Relaxed structures from a DFT study of these cases:
- a single Ir adatom on Ru(0001), with a full layer of H in fcc hollows
- a 2-atom Ir cluster on Ru(0001), with a full layer of H in fcc hollows
- a 3-atom Ir cluster on Ru(0001), with a full layer of H in fcc hollows

They can include metastable forms and reference structures, such as a clean host or a free molecule. Learned potentials proposed many of the starting structures, and made any amorphous part.

A slab (H16IrRu64), relaxed in r2SCAN+rVV10 with the first 32 atoms held:
81
Lattice="10.788 0 0 -5.394 9.3427 0 0 0 25.9" pbc="T T F"
Ru -0.002 1.559 2
Ru 2.695 1.559 2
Ru 5.392 1.559 2
Ru 8.089 1.559 2
Ru -1.35 3.894 2
Ru 1.347 3.894 2
Ru 4.044 3.894 2
Ru 6.741 3.894 2
Ru -2.699 6.23 2
Ru -0.002 6.23 2
Ru 2.695 6.23 2
Ru 5.392 6.23 2
Ru -4.047 8.566 2
Ru -1.35 8.566 2
Ru 1.347 8.566 2
Ru 4.044 8.566 2
Ru 1.347 0.78 4.126
Ru 4.044 0.78 4.126
Ru 6.741 0.78 4.126
Ru 9.438 0.78 4.126
Ru -0.002 3.116 4.126
Ru 2.695 3.116 4.126
Ru 5.392 3.116 4.126
Ru 8.089 3.116 4.126
Ru -1.35 5.452 4.126
Ru 1.347 5.452 4.126
Ru 4.044 5.452 4.126
Ru 6.741 5.452 4.126
Ru -2.699 7.787 4.126
Ru -0.002 7.787 4.126
Ru 2.695 7.787 4.126
Ru 5.392 7.787 4.126
Ru 2.7 1.535 6.198
Ru -0.002 1.567 6.232
Ru 5.399 1.56 6.228
Ru 8.094 1.562 6.227
Ru -1.342 3.886 6.249
Ru 1.344 3.895 6.211
Ru 4.054 3.895 6.231
Ru 6.734 3.894 6.248
Ru -2.696 6.227 6.239
Ru -0.008 6.238 6.221
Ru 5.386 6.23 6.246
Ru -4.051 8.569 6.249
Ru -1.347 8.573 6.239
Ru 1.354 8.569 6.232
Ru 4.043 8.563 6.24
Ru 2.696 6.233 6.25
Ru 1.347 0.785 8.314
Ru 4.03 0.82 8.312
Ru 6.721 0.796 8.347
Ru 9.454 0.8 8.347
Ru 2.75 3.051 8.257
Ru 5.399 3.102 8.322
Ru -1.373 5.465 8.316
Ru 1.321 5.511 8.3
Ru 6.747 5.459 8.347
Ru 0.002 7.763 8.342
Ru 8.111 3.128 8.354
Ru 0.038 3.152 8.357
Ru 3.978 5.422 8.445
Ru -2.694 7.794 8.35
Ru 2.705 7.818 8.355
Ru 5.398 7.79 8.354
H 5.38 0.019 9.348
H -0.007 0.024 9.377
H 2.702 0.035 9.369
H 8.088 0.023 9.371
H 6.731 2.324 9.382
H -1.305 2.352 9.381
H -2.688 4.661 9.391
H 5.383 4.69 9.358
H -1.332 7.016 9.39
H 1.355 7.036 9.386
H 4.056 7.003 9.379
H 6.733 7.02 9.387
H 0.431 4.306 9.833
H 3.33 5.128 10.185
Ir 2.073 3.954 10.338
H 1.349 2.927 11.325
H 3.084 3.637 11.54

A slab (H16IrRu64), relaxed in r2SCAN+rVV10 with the first 32 atoms held:
81
Lattice="10.788 0 0 -5.394 9.3427 0 0 0 25.9" pbc="T T F"
Ru -0.002 1.559 2
Ru 2.695 1.559 2
Ru 5.392 1.559 2
Ru 8.089 1.559 2
Ru -1.35 3.894 2
Ru 1.347 3.894 2
Ru 4.044 3.894 2
Ru 6.741 3.894 2
Ru -2.699 6.23 2
Ru -0.002 6.23 2
Ru 2.695 6.23 2
Ru 5.392 6.23 2
Ru -4.047 8.566 2
Ru -1.35 8.566 2
Ru 1.347 8.566 2
Ru 4.044 8.566 2
Ru 1.347 0.78 4.126
Ru 4.044 0.78 4.126
Ru 6.741 0.78 4.126
Ru 9.438 0.78 4.126
Ru -0.002 3.116 4.126
Ru 2.695 3.116 4.126
Ru 5.392 3.116 4.126
Ru 8.089 3.116 4.126
Ru -1.35 5.452 4.126
Ru 1.347 5.452 4.126
Ru 4.044 5.452 4.126
Ru 6.741 5.452 4.126
Ru -2.699 7.787 4.126
Ru -0.002 7.787 4.126
Ru 2.695 7.787 4.126
Ru 5.392 7.787 4.126
Ru -0.003 1.557 6.213
Ru 2.688 1.552 6.234
Ru 5.395 1.558 6.242
Ru -1.355 3.905 6.232
Ru 1.365 3.909 6.199
Ru -2.695 6.225 6.249
Ru -0.007 6.235 6.228
Ru 2.688 6.228 6.238
Ru 5.393 6.233 6.239
Ru -4.045 8.577 6.247
Ru -1.356 8.569 6.227
Ru 1.341 8.57 6.232
Ru 4.041 8.556 6.217
Ru 8.087 1.556 6.252
Ru 4.042 3.89 6.25
Ru 6.745 3.889 6.25
Ru 9.394 0.724 8.296
Ru 4.023 0.786 8.347
Ru 2.69 3.118 8.312
Ru 0.024 3.198 8.255
Ru 1.316 5.419 8.313
Ru -1.343 5.467 8.326
Ru 6.729 5.453 8.347
Ru -0.007 7.763 8.347
Ru 2.72 7.809 8.343
Ru 5.389 7.769 8.313
Ru 1.285 0.797 8.363
Ru 6.709 0.776 8.359
Ru 5.384 3.12 8.354
Ru 8.149 3.075 8.434
Ru 4.035 5.451 8.351
Ru -2.722 7.8 8.353
H 1.34 6.99 9.344
H 2.647 0.039 9.37
H 4.021 2.322 9.379
H 6.737 2.351 9.376
H 2.657 4.663 9.372
H 5.386 4.663 9.389
H 8.083 4.662 9.357
H -4.046 7.035 9.389
H -1.335 7.007 9.384
H 4.028 7.025 9.39
H -0.018 9.331 9.375
H 2.669 9.335 9.396
H 0.633 0.829 10.123
H 8.717 2.604 10.206
Ir -0.441 2.139 10.345
H 0.691 2.213 11.469
H -0.824 3.119 11.548

A slab (H16IrRu64), relaxed in RPBE with the first 32 atoms held:
81
Lattice="10.788 0 0 -5.394 9.3427 0 0 0 25.9" pbc="T T F"
Ru -0.002 1.559 2
Ru 2.695 1.559 2
Ru 5.392 1.559 2
Ru 8.089 1.559 2
Ru -1.35 3.894 2
Ru 1.347 3.894 2
Ru 4.044 3.894 2
Ru 6.741 3.894 2
Ru -2.699 6.23 2
Ru -0.002 6.23 2
Ru 2.695 6.23 2
Ru 5.392 6.23 2
Ru -4.047 8.566 2
Ru -1.35 8.566 2
Ru 1.347 8.566 2
Ru 4.044 8.566 2
Ru 1.347 0.78 4.126
Ru 4.044 0.78 4.126
Ru 6.741 0.78 4.126
Ru 9.438 0.78 4.126
Ru -0.002 3.116 4.126
Ru 2.695 3.116 4.126
Ru 5.392 3.116 4.126
Ru 8.089 3.116 4.126
Ru -1.35 5.452 4.126
Ru 1.347 5.452 4.126
Ru 4.044 5.452 4.126
Ru 6.741 5.452 4.126
Ru -2.699 7.787 4.126
Ru -0.002 7.787 4.126
Ru 2.695 7.787 4.126
Ru 5.392 7.787 4.126
Ru 1.362 3.906 6.249
Ru -0.001 1.556 6.261
Ru 2.689 1.553 6.281
Ru 5.395 1.558 6.29
Ru 8.088 1.558 6.302
Ru -1.356 3.901 6.285
Ru 4.042 3.891 6.299
Ru 6.745 3.89 6.298
Ru -2.696 6.225 6.298
Ru -0.006 6.234 6.277
Ru 2.689 6.228 6.284
Ru 5.394 6.234 6.289
Ru -4.046 8.577 6.298
Ru -1.355 8.568 6.273
Ru 1.342 8.57 6.28
Ru 4.041 8.558 6.266
Ru 9.408 0.739 8.389
Ru 4.025 0.784 8.439
Ru 2.688 3.116 8.404
Ru 5.387 3.119 8.447
Ru 0.018 3.179 8.354
Ru 1.322 5.424 8.4
Ru -1.348 5.464 8.415
Ru 4.034 5.452 8.447
Ru 6.733 5.45 8.442
Ru -2.719 7.798 8.445
Ru -0.006 7.766 8.443
Ru 2.715 7.803 8.436
Ru 5.389 7.774 8.406
Ru 1.283 0.8 8.471
Ru 6.71 0.776 8.451
Ru 8.144 3.082 8.548
H 2.647 0.039 9.485
H 4.021 2.32 9.488
H 6.731 2.348 9.5
H 2.656 4.661 9.483
H 5.384 4.665 9.5
H 8.083 4.669 9.485
H -4.046 7.035 9.498
H -1.33 7.007 9.495
H 1.335 6.992 9.463
H 4.027 7.027 9.501
H -0.018 9.33 9.489
H 2.678 9.334 9.493
H 0.627 0.828 10.258
H 8.698 2.594 10.36
Ir -0.45 2.146 10.507
H 0.662 2.192 11.671
H -0.863 3.108 11.732

A slab (H16IrRu64), relaxed in PBEsol with the first 32 atoms held:
81
Lattice="10.788 0 0 -5.394 9.3427 0 0 0 25.9" pbc="T T F"
Ru -0.002 1.559 2
Ru 2.695 1.559 2
Ru 5.392 1.559 2
Ru 8.089 1.559 2
Ru -1.35 3.894 2
Ru 1.347 3.894 2
Ru 4.044 3.894 2
Ru 6.741 3.894 2
Ru -2.699 6.23 2
Ru -0.002 6.23 2
Ru 2.695 6.23 2
Ru 5.392 6.23 2
Ru -4.047 8.566 2
Ru -1.35 8.566 2
Ru 1.347 8.566 2
Ru 4.044 8.566 2
Ru 1.347 0.78 4.126
Ru 4.044 0.78 4.126
Ru 6.741 0.78 4.126
Ru 9.438 0.78 4.126
Ru -0.002 3.116 4.126
Ru 2.695 3.116 4.126
Ru 5.392 3.116 4.126
Ru 8.089 3.116 4.126
Ru -1.35 5.452 4.126
Ru 1.347 5.452 4.126
Ru 4.044 5.452 4.126
Ru 6.741 5.452 4.126
Ru -2.699 7.787 4.126
Ru -0.002 7.787 4.126
Ru 2.695 7.787 4.126
Ru 5.392 7.787 4.126
Ru -0.003 1.558 6.21
Ru 2.687 1.554 6.227
Ru 5.394 1.558 6.233
Ru 8.088 1.555 6.243
Ru -1.352 3.904 6.228
Ru 1.364 3.908 6.196
Ru 4.043 3.89 6.239
Ru 6.746 3.889 6.241
Ru -2.695 6.226 6.239
Ru -0.006 6.234 6.221
Ru 2.688 6.228 6.228
Ru 5.394 6.233 6.231
Ru -4.046 8.577 6.239
Ru -1.356 8.569 6.22
Ru 1.341 8.57 6.224
Ru 4.042 8.555 6.209
Ru 9.39 0.717 8.287
Ru 1.288 0.797 8.35
Ru 4.023 0.786 8.333
Ru 6.709 0.776 8.344
Ru 2.691 3.119 8.3
Ru 5.386 3.119 8.34
Ru 0.027 3.205 8.256
Ru 1.32 5.422 8.3
Ru -1.346 5.468 8.313
Ru 4.035 5.451 8.335
Ru 6.733 5.452 8.334
Ru -2.721 7.8 8.338
Ru -0.006 7.765 8.331
Ru 2.717 7.806 8.326
Ru 5.389 7.77 8.303
Ru 8.146 3.078 8.41
H 8.087 4.661 9.349
H 1.341 6.992 9.333
H 2.646 0.039 9.359
H 4.023 2.324 9.364
H 6.739 2.349 9.365
H 2.661 4.663 9.358
H 5.387 4.665 9.371
H -4.048 7.031 9.374
H -1.337 7.009 9.367
H 4.031 7.022 9.373
H -0.02 9.331 9.36
H 2.666 9.333 9.383
H 0.646 0.811 10.106
H 8.695 2.609 10.18
Ir -0.465 2.104 10.316
H 0.614 2.127 11.501
H -0.879 3.015 11.57

A slab (H16Ir2Ru64), relaxed in r2SCAN+rVV10 with the first 32 atoms held:
82
Lattice="10.788 0 0 -5.394 9.3427 0 0 0 25.9" pbc="T T F"
Ru -0.002 1.559 2
Ru 2.695 1.559 2
Ru 5.392 1.559 2
Ru 8.089 1.559 2
Ru -1.35 3.894 2
Ru 1.347 3.894 2
Ru 4.044 3.894 2
Ru 6.741 3.894 2
Ru -2.699 6.23 2
Ru -0.002 6.23 2
Ru 2.695 6.23 2
Ru 5.392 6.23 2
Ru -4.047 8.566 2
Ru -1.35 8.566 2
Ru 1.347 8.566 2
Ru 4.044 8.566 2
Ru 1.347 0.78 4.126
Ru 4.044 0.78 4.126
Ru 6.741 0.78 4.126
Ru 9.438 0.78 4.126
Ru -0.002 3.116 4.126
Ru 2.695 3.116 4.126
Ru 5.392 3.116 4.126
Ru 8.089 3.116 4.126
Ru -1.35 5.452 4.126
Ru 1.347 5.452 4.126
Ru 4.044 5.452 4.126
Ru 6.741 5.452 4.126
Ru -2.699 7.787 4.126
Ru -0.002 7.787 4.126
Ru 2.695 7.787 4.126
Ru 5.392 7.787 4.126
Ru 2.688 1.549 6.244
Ru 0 1.563 6.232
Ru 8.079 1.572 6.211
Ru -1.355 3.902 6.231
Ru 1.36 3.902 6.207
Ru 6.743 3.891 6.244
Ru -0.005 6.232 6.225
Ru 2.685 6.238 6.247
Ru 5.401 6.224 6.223
Ru -1.353 8.568 6.238
Ru 1.349 8.558 6.24
Ru 4.043 8.555 6.189
Ru 5.394 1.556 6.255
Ru 4.044 3.893 6.264
Ru -2.692 6.228 6.251
Ru -4.051 8.575 6.277
Ru 6.742 0.788 8.322
Ru 9.388 0.757 8.26
Ru 2.695 3.118 8.316
Ru 0.018 3.171 8.297
Ru 1.337 5.43 8.315
Ru 4.046 5.438 8.321
Ru 6.728 5.448 8.345
Ru -1.337 5.451 8.328
Ru 2.744 7.823 8.343
Ru 5.369 7.766 8.333
Ru 1.312 0.792 8.358
Ru 4.012 0.79 8.361
Ru 5.396 3.119 8.364
Ru 8.14 3.087 8.37
Ru -2.698 7.8 8.368
Ru 0.005 7.776 8.353
H 1.353 7.002 9.344
H 2.667 0.017 9.406
H 4.034 2.324 9.388
H 6.785 2.34 9.383
H 8.103 4.633 9.36
H 2.664 4.687 9.375
H 5.402 4.674 9.4
H -4.026 7.018 9.36
H -1.323 7.005 9.385
H 0.004 9.327 9.359
H 0.369 3.308 10.193
H 4.631 7.284 10.224
Ir 4.137 8.834 10.419
Ir -0.664 2.018 10.452
H 2.84 8.084 10.885
H 8.998 0.98 11.3
H 0.384 1.733 11.591
H -1.1 2.917 11.674

A slab (H16Ir2Ru64), relaxed in RPBE with the first 32 atoms held:
82
Lattice="10.788 0 0 -5.394 9.3427 0 0 0 25.9" pbc="T T F"
Ru -0.002 1.559 2
Ru 2.695 1.559 2
Ru 5.392 1.559 2
Ru 8.089 1.559 2
Ru -1.35 3.894 2
Ru 1.347 3.894 2
Ru 4.044 3.894 2
Ru 6.741 3.894 2
Ru -2.699 6.23 2
Ru -0.002 6.23 2
Ru 2.695 6.23 2
Ru 5.392 6.23 2
Ru -4.047 8.566 2
Ru -1.35 8.566 2
Ru 1.347 8.566 2
Ru 4.044 8.566 2
Ru 1.347 0.78 4.126
Ru 4.044 0.78 4.126
Ru 6.741 0.78 4.126
Ru 9.438 0.78 4.126
Ru -0.002 3.116 4.126
Ru 2.695 3.116 4.126
Ru 5.392 3.116 4.126
Ru 8.089 3.116 4.126
Ru -1.35 5.452 4.126
Ru 1.347 5.452 4.126
Ru 4.044 5.452 4.126
Ru 6.741 5.452 4.126
Ru -2.699 7.787 4.126
Ru -0.002 7.787 4.126
Ru 2.695 7.787 4.126
Ru 5.392 7.787 4.126
Ru 4.043 8.557 6.241
Ru -0.001 1.562 6.284
Ru 2.689 1.551 6.291
Ru 5.395 1.556 6.304
Ru 8.081 1.568 6.262
Ru -1.354 3.901 6.279
Ru 1.357 3.901 6.258
Ru 4.043 3.893 6.313
Ru 6.743 3.892 6.292
Ru -2.693 6.228 6.299
Ru -0.004 6.231 6.272
Ru 2.688 6.239 6.296
Ru 5.4 6.227 6.271
Ru -4.053 8.574 6.33
Ru -1.353 8.567 6.285
Ru 1.35 8.559 6.288
Ru 6.743 0.787 8.412
Ru 9.405 0.771 8.367
Ru 2.694 3.117 8.408
Ru 0.015 3.16 8.4
Ru 1.343 5.438 8.404
Ru 4.046 5.441 8.411
Ru 6.731 5.45 8.439
Ru -1.339 5.452 8.414
Ru 0.007 7.778 8.446
Ru 2.737 7.815 8.445
Ru 5.374 7.77 8.435
Ru 1.311 0.795 8.454
Ru 4.018 0.791 8.456
Ru 5.395 3.118 8.458
Ru 8.135 3.093 8.463
Ru -2.699 7.797 8.461
H 2.672 0.018 9.512
H 4.034 2.323 9.501
H 6.783 2.341 9.493
H 8.107 4.638 9.475
H 2.664 4.684 9.481
H 5.403 4.675 9.507
H -4.025 7.015 9.481
H -1.318 7.003 9.495
H 1.352 7.005 9.467
H 0.003 9.327 9.474
H 0.334 3.344 10.308
H 4.621 7.26 10.433
Ir -0.671 2.023 10.621
Ir 4.133 8.815 10.563
H 2.874 8.042 11.127
H 9.027 0.964 11.5
H 0.399 1.821 11.771
H -1.126 2.944 11.834

A slab (H16Ir2Ru64), relaxed in PBEsol with the first 32 atoms held:
82
Lattice="10.788 0 0 -5.394 9.3427 0 0 0 25.9" pbc="T T F"
Ru -0.002 1.559 2
Ru 2.695 1.559 2
Ru 5.392 1.559 2
Ru 8.089 1.559 2
Ru -1.35 3.894 2
Ru 1.347 3.894 2
Ru 4.044 3.894 2
Ru 6.741 3.894 2
Ru -2.699 6.23 2
Ru -0.002 6.23 2
Ru 2.695 6.23 2
Ru 5.392 6.23 2
Ru -4.047 8.566 2
Ru -1.35 8.566 2
Ru 1.347 8.566 2
Ru 4.044 8.566 2
Ru 1.347 0.78 4.126
Ru 4.044 0.78 4.126
Ru 6.741 0.78 4.126
Ru 9.438 0.78 4.126
Ru -0.002 3.116 4.126
Ru 2.695 3.116 4.126
Ru 5.392 3.116 4.126
Ru 8.089 3.116 4.126
Ru -1.35 5.452 4.126
Ru 1.347 5.452 4.126
Ru 4.044 5.452 4.126
Ru 6.741 5.452 4.126
Ru -2.699 7.787 4.126
Ru -0.002 7.787 4.126
Ru 2.695 7.787 4.126
Ru 5.392 7.787 4.126
Ru 2.687 1.55 6.236
Ru 0.001 1.563 6.224
Ru 5.395 1.556 6.244
Ru 8.077 1.572 6.205
Ru -1.355 3.902 6.225
Ru 1.36 3.902 6.202
Ru 6.745 3.891 6.237
Ru -2.692 6.228 6.241
Ru -0.004 6.231 6.22
Ru 2.688 6.239 6.24
Ru 5.4 6.226 6.219
Ru -1.353 8.567 6.23
Ru 1.35 8.558 6.233
Ru 4.043 8.554 6.184
Ru 4.044 3.893 6.253
Ru -4.051 8.575 6.267
Ru 9.39 0.766 8.242
Ru 4.015 0.79 8.345
Ru 6.739 0.788 8.311
Ru 2.698 3.12 8.305
Ru 5.395 3.117 8.347
Ru 0.016 3.17 8.284
Ru 1.34 5.431 8.302
Ru 4.046 5.435 8.312
Ru 6.732 5.449 8.332
Ru -1.34 5.452 8.314
Ru 0.007 7.776 8.337
Ru 2.735 7.817 8.335
Ru 5.378 7.763 8.324
Ru 1.311 0.793 8.35
Ru 8.145 3.087 8.36
Ru -2.698 7.797 8.351
H 1.353 7 9.34
H -0.001 9.331 9.347
H 2.675 0.018 9.386
H 4.035 2.324 9.374
H 6.782 2.341 9.368
H 8.106 4.634 9.352
H 2.665 4.68 9.364
H 5.402 4.671 9.382
H -4.031 7.019 9.356
H -1.325 7.006 9.367
H 4.586 7.258 10.114
H 0.394 3.292 10.163
Ir -0.635 1.987 10.429
Ir 4.124 8.833 10.38
H 2.789 8.097 10.797
H 9.076 0.956 11.351
H 0.446 1.73 11.554
H -1.023 2.887 11.678

A slab (H16Ir3Ru64), relaxed in r2SCAN+rVV10 with the first 32 atoms held:
83
Lattice="10.788 0 0 -5.394 9.3427 0 0 0 25.9" pbc="T T F"
Ru -0.002 1.559 2
Ru 2.695 1.559 2
Ru 5.392 1.559 2
Ru 8.089 1.559 2
Ru -1.35 3.894 2
Ru 1.347 3.894 2
Ru 4.044 3.894 2
Ru 6.741 3.894 2
Ru -2.699 6.23 2
Ru -0.002 6.23 2
Ru 2.695 6.23 2
Ru 5.392 6.23 2
Ru -4.047 8.566 2
Ru -1.35 8.566 2
Ru 1.347 8.566 2
Ru 4.044 8.566 2
Ru 1.347 0.78 4.126
Ru 4.044 0.78 4.126
Ru 6.741 0.78 4.126
Ru 9.438 0.78 4.126
Ru -0.002 3.116 4.126
Ru 2.695 3.116 4.126
Ru 5.392 3.116 4.126
Ru 8.089 3.116 4.126
Ru -1.35 5.452 4.126
Ru 1.347 5.452 4.126
Ru 4.044 5.452 4.126
Ru 6.741 5.452 4.126
Ru -2.699 7.787 4.126
Ru -0.002 7.787 4.126
Ru 2.695 7.787 4.126
Ru 5.392 7.787 4.126
Ru 0.003 1.578 6.233
Ru 2.713 1.561 6.215
Ru 8.09 1.567 6.219
Ru -1.355 3.903 6.213
Ru 1.349 3.896 6.237
Ru -2.684 6.234 6.243
Ru -0.001 6.229 6.219
Ru 5.385 6.222 6.216
Ru -4.041 8.552 6.228
Ru -1.349 8.559 6.246
Ru 1.353 8.558 6.249
Ru 4.034 8.571 6.231
Ru 5.395 1.556 6.27
Ru 4.041 3.895 6.263
Ru 6.742 3.893 6.277
Ru 2.684 6.229 6.251
Ru 1.401 0.784 8.263
Ru 4.033 0.783 8.342
Ru 6.766 0.79 8.339
Ru 9.416 0.773 8.298
Ru 8.093 3.109 8.321
Ru -0.01 3.179 8.327
Ru -1.334 5.428 8.323
Ru 1.332 5.445 8.325
Ru 4.057 5.454 8.33
Ru 6.725 5.461 8.34
Ru 5.363 7.75 8.282
Ru 2.648 3.073 8.369
Ru 5.387 3.115 8.384
Ru -2.7 7.795 8.354
Ru -0.019 7.772 8.357
Ru 2.75 7.814 8.39
H 4.011 2.331 9.401
H 6.764 2.337 9.392
H -2.668 4.672 9.36
H 2.67 4.665 9.356
H 5.381 4.69 9.404
H -1.33 6.988 9.384
H 1.332 7.021 9.354
H 0.005 9.312 9.362
H -0.423 3.238 10.217
H 3.374 7.461 10.267
Ir 0.323 1.742 10.425
Ir -4.085 8.51 10.389
H -3.793 6.922 10.498
Ir 4.138 8.9 10.468
H 1.411 0.698 11.284
H 9.867 1.099 11.407
H 2.853 8.956 11.403
H 0.706 2.465 11.777
H -3.877 8.091 11.915

A slab (H16Ir3Ru64), relaxed in r2SCAN+rVV10 with the first 32 atoms held:
83
Lattice="10.788 0 0 -5.394 9.3427 0 0 0 25.9" pbc="T T F"
Ru -0.002 1.559 2
Ru 2.695 1.559 2
Ru 5.392 1.559 2
Ru 8.089 1.559 2
Ru -1.35 3.894 2
Ru 1.347 3.894 2
Ru 4.044 3.894 2
Ru 6.741 3.894 2
Ru -2.699 6.23 2
Ru -0.002 6.23 2
Ru 2.695 6.23 2
Ru 5.392 6.23 2
Ru -4.047 8.566 2
Ru -1.35 8.566 2
Ru 1.347 8.566 2
Ru 4.044 8.566 2
Ru 1.347 0.78 4.126
Ru 4.044 0.78 4.126
Ru 6.741 0.78 4.126
Ru 9.438 0.78 4.126
Ru -0.002 3.116 4.126
Ru 2.695 3.116 4.126
Ru 5.392 3.116 4.126
Ru 8.089 3.116 4.126
Ru -1.35 5.452 4.126
Ru 1.347 5.452 4.126
Ru 4.044 5.452 4.126
Ru 6.741 5.452 4.126
Ru -2.699 7.787 4.126
Ru -0.002 7.787 4.126
Ru 2.695 7.787 4.126
Ru 5.392 7.787 4.126
Ru 0.007 1.572 6.237
Ru 2.699 1.567 6.228
Ru 8.077 1.559 6.21
Ru -1.355 3.902 6.211
Ru 1.35 3.901 6.234
Ru -2.685 6.23 6.245
Ru -0.001 6.23 6.219
Ru 2.682 6.231 6.246
Ru 5.39 6.22 6.214
Ru -4.04 8.556 6.226
Ru -1.349 8.56 6.242
Ru 4.035 8.573 6.249
Ru 5.393 1.555 6.27
Ru 4.039 3.893 6.264
Ru 6.739 3.897 6.269
Ru 1.353 8.56 6.252
Ru 1.406 0.74 8.298
Ru 4.029 0.788 8.337
Ru 6.766 0.786 8.348
Ru 9.411 0.82 8.289
Ru 8.085 3.112 8.314
Ru -0.022 3.173 8.315
Ru -1.324 5.423 8.318
Ru 1.343 5.447 8.329
Ru 4.052 5.448 8.326
Ru 6.717 5.455 8.342
Ru 5.385 7.757 8.279
Ru 2.658 3.095 8.352
Ru 5.382 3.116 8.381
Ru -2.723 7.803 8.358
Ru 0.006 7.774 8.356
Ru 2.736 7.813 8.382
H -2.686 4.682 9.35
H 4.011 2.334 9.396
H 6.764 2.327 9.394
H 2.653 4.669 9.373
H 5.392 4.7 9.41
H -1.317 6.99 9.353
H 1.332 7.01 9.373
H 0.015 9.312 9.363
H -3.717 7.095 9.899
H -0.581 3.223 10.16
Ir 0.166 1.747 10.447
Ir -4.105 8.679 10.442
Ir 4.123 8.756 10.44
H 3.411 7.335 10.598
H 9.598 1.119 11.197
H -2.724 8.485 11.218
H 1.18 0.744 11.491
H 0.188 2.473 11.853
H 3.823 8.556 11.997

A slab (H16Ir3Ru64), relaxed in RPBE with the first 32 atoms held:
83
Lattice="10.788 0 0 -5.394 9.3427 0 0 0 25.9" pbc="T T F"
Ru -0.002 1.559 2
Ru 2.695 1.559 2
Ru 5.392 1.559 2
Ru 8.089 1.559 2
Ru -1.35 3.894 2
Ru 1.347 3.894 2
Ru 4.044 3.894 2
Ru 6.741 3.894 2
Ru -2.699 6.23 2
Ru -0.002 6.23 2
Ru 2.695 6.23 2
Ru 5.392 6.23 2
Ru -4.047 8.566 2
Ru -1.35 8.566 2
Ru 1.347 8.566 2
Ru 4.044 8.566 2
Ru 1.347 0.78 4.126
Ru 4.044 0.78 4.126
Ru 6.741 0.78 4.126
Ru 9.438 0.78 4.126
Ru -0.002 3.116 4.126
Ru 2.695 3.116 4.126
Ru 5.392 3.116 4.126
Ru 8.089 3.116 4.126
Ru -1.35 5.452 4.126
Ru 1.347 5.452 4.126
Ru 4.044 5.452 4.126
Ru 6.741 5.452 4.126
Ru -2.699 7.787 4.126
Ru -0.002 7.787 4.126
Ru 2.695 7.787 4.126
Ru 5.392 7.787 4.126
Ru 0.003 1.575 6.281
Ru 2.707 1.558 6.267
Ru 5.394 1.554 6.32
Ru 8.091 1.564 6.27
Ru -1.353 3.902 6.263
Ru 1.349 3.896 6.287
Ru 4.041 3.895 6.311
Ru 6.743 3.893 6.326
Ru -2.685 6.233 6.288
Ru 0 6.23 6.267
Ru 2.687 6.231 6.298
Ru 5.385 6.225 6.268
Ru -4.041 8.556 6.283
Ru -1.35 8.558 6.297
Ru 1.353 8.558 6.297
Ru 4.036 8.571 6.288
Ru 1.383 0.784 8.367
Ru 4.034 0.778 8.436
Ru 6.763 0.788 8.432
Ru 9.423 0.779 8.401
Ru 8.094 3.11 8.411
Ru -0.009 3.166 8.423
Ru -1.339 5.433 8.409
Ru 1.341 5.449 8.41
Ru 4.054 5.454 8.42
Ru 6.727 5.457 8.428
Ru 5.374 7.757 8.383
Ru 2.656 3.084 8.461
Ru 5.387 3.115 8.476
Ru -2.708 7.793 8.458
Ru -0.012 7.775 8.451
Ru 2.743 7.811 8.504
H 4.011 2.33 9.511
H 6.766 2.335 9.501
H -2.666 4.672 9.469
H 2.665 4.669 9.475
H 5.382 4.693 9.511
H -1.33 6.994 9.491
H 1.321 7.012 9.48
H 0.006 9.309 9.48
H -0.387 3.289 10.336
H 3.371 7.445 10.432
Ir 0.31 1.765 10.584
Ir -4.066 8.526 10.556
Ir 4.13 8.895 10.618
H -3.777 6.939 10.708
H 1.415 0.729 11.457
H 9.827 1.122 11.555
H 2.871 8.907 11.61
H 0.666 2.519 11.942
H -3.772 8.114 12.083

A slab (H16Ir3Ru64), relaxed in PBEsol with the first 32 atoms held:
83
Lattice="10.788 0 0 -5.394 9.3427 0 0 0 25.9" pbc="T T F"
Ru -0.002 1.559 2
Ru 2.695 1.559 2
Ru 5.392 1.559 2
Ru 8.089 1.559 2
Ru -1.35 3.894 2
Ru 1.347 3.894 2
Ru 4.044 3.894 2
Ru 6.741 3.894 2
Ru -2.699 6.23 2
Ru -0.002 6.23 2
Ru 2.695 6.23 2
Ru 5.392 6.23 2
Ru -4.047 8.566 2
Ru -1.35 8.566 2
Ru 1.347 8.566 2
Ru 4.044 8.566 2
Ru 1.347 0.78 4.126
Ru 4.044 0.78 4.126
Ru 6.741 0.78 4.126
Ru 9.438 0.78 4.126
Ru -0.002 3.116 4.126
Ru 2.695 3.116 4.126
Ru 5.392 3.116 4.126
Ru 8.089 3.116 4.126
Ru -1.35 5.452 4.126
Ru 1.347 5.452 4.126
Ru 4.044 5.452 4.126
Ru 6.741 5.452 4.126
Ru -2.699 7.787 4.126
Ru -0.002 7.787 4.126
Ru 2.695 7.787 4.126
Ru 5.392 7.787 4.126
Ru 0.001 1.575 6.225
Ru 2.71 1.559 6.21
Ru 8.088 1.566 6.212
Ru -1.353 3.901 6.209
Ru 1.349 3.897 6.227
Ru -2.686 6.233 6.234
Ru 0 6.229 6.213
Ru 2.686 6.23 6.24
Ru 5.386 6.224 6.212
Ru -4.04 8.555 6.231
Ru -1.351 8.559 6.241
Ru 1.352 8.559 6.239
Ru 4.036 8.568 6.227
Ru 5.394 1.554 6.257
Ru 4.039 3.895 6.254
Ru 6.743 3.894 6.262
Ru 1.395 0.796 8.268
Ru 4.034 0.783 8.33
Ru 6.763 0.788 8.327
Ru 9.408 0.776 8.287
Ru 2.661 3.087 8.342
Ru 8.092 3.111 8.308
Ru -0.006 3.174 8.314
Ru -1.339 5.433 8.309
Ru 1.339 5.445 8.308
Ru 4.056 5.452 8.319
Ru 6.727 5.452 8.321
Ru 5.37 7.747 8.282
Ru -0.013 7.773 8.339
Ru 5.389 3.114 8.362
Ru -2.701 7.79 8.354
Ru 2.742 7.81 8.376
H 2.673 4.672 9.348
H 1.33 7.016 9.347
H 0.005 9.314 9.349
H 4.02 2.331 9.381
H 6.762 2.334 9.376
H -2.671 4.675 9.35
H 5.384 4.693 9.387
H -1.314 6.986 9.37
H -0.416 3.275 10.164
H 3.383 7.373 10.214
Ir 0.21 1.708 10.403
H -3.489 7.043 10.433
Ir -4.094 8.552 10.366
Ir 4.124 8.842 10.438
H 1.278 0.709 11.334
H 9.766 0.991 11.417
H 2.88 8.757 11.437
H 0.517 2.448 11.779
H -3.86 8.127 11.897
